Relaxed structures from a DFT study of gaseous LaCl3(NCMe); name: (acetonitrile)trichlorolanthanum

They can include metastable forms and fragments. An ion may have rearranged or come apart. Learned potentials proposed many of the starting structures.

The neutral form of LaCl3(NCMe) (2 C, 3 Cl, 3 H, 1 La and 1 N atoms, singlet), relaxed in ωB97X-D3(BJ):
10
pbc="F F F"
La -0.856 1.295 2.205
Cl -2.565 -0.402 3.22
Cl -1.841 3.479 1.155
Cl 1.478 1.457 3.377
C 0.801 -1.208 -2.06
C 0.298 -0.514 -0.885
N -0.095 0.032 0.041
H 0.683 -0.568 -2.935
H 1.858 -1.44 -1.915
H 0.239 -2.132 -2.202

The cation of LaCl3(NCMe) (2 C, 3 Cl, 3 H, 1 La and 1 N atoms, charge +1, doublet), relaxed in ωB97X-D3(BJ):
10
pbc="F F F"
La -0.517 1.17 2.083
Cl -2.965 0.806 3.168
Cl -2.411 3.092 2.042
Cl 1.474 1.47 3.617
C 0.885 -1.332 -2.225
C 0.451 -0.623 -1.035
N 0.109 -0.063 -0.093
H 0.472 -0.839 -3.108
H 1.976 -1.32 -2.271
H 0.528 -2.363 -2.178

The anion of LaCl3(NCMe) (2 C, 3 Cl, 3 H, 1 La and 1 N atoms, charge -1, doublet), relaxed in ωB97X-D3(BJ):
10
pbc="F F F"
La 0.575 -2.247 0.236
Cl 0.73 -3.266 2.707
Cl -1.505 -3.359 -1.037
Cl 2.848 -2.673 -1.108
C -0.606 2.338 -0.286
C 0.06 1.28 0.568
N 0.204 0.091 0.376
H -0.994 1.912 -1.221
H 0.113 3.13 -0.512
H -1.425 2.793 0.276

The neutral form of LaCl2(NCMe) (2 C, 2 Cl, 3 H, 1 La and 1 N atoms, doublet), relaxed in ωB97X-D3(BJ):
9
pbc="F F F"
La 1.813 0.941 0.766
Cl 2.728 -0.334 2.86
Cl 1.663 3.55 0.629
C -1.503 -0.786 -0.645
C -0.094 -0.312 -0.501
N 0.959 -0.364 -1.098
H -1.62 -1.363 -1.566
H -1.77 -1.404 0.214
H -2.176 0.072 -0.659

The cation of LaCl2(NCMe) (2 C, 2 Cl, 3 H, 1 La and 1 N atoms, charge +1, singlet), relaxed in ωB97X-D3(BJ):
9
pbc="F F F"
La 0.59 2.942 -0.18
Cl 1.636 2.919 -2.476
Cl 2.341 2.948 1.635
C -0.854 -1.955 0.202
C -0.585 -0.531 0.109
N -0.372 0.594 0.037
H -1.417 -2.272 -0.678
H 0.095 -2.493 0.247
H -1.434 -2.153 1.105

The anion of LaCl2(NCMe) (2 C, 2 Cl, 3 H, 1 La and 1 N atoms, charge -1, singlet), relaxed in ωB97X-D3(BJ):
9
pbc="F F F"
La 1.64 0.934 0.826
Cl 2.946 -0.382 2.837
Cl 1.854 3.643 0.494
C -1.521 -0.81 -0.672
C -0.194 -0.209 -0.262
N 0.871 -0.317 -0.941
H -1.437 -1.378 -1.609
H -1.894 -1.467 0.121
H -2.264 -0.014 -0.795
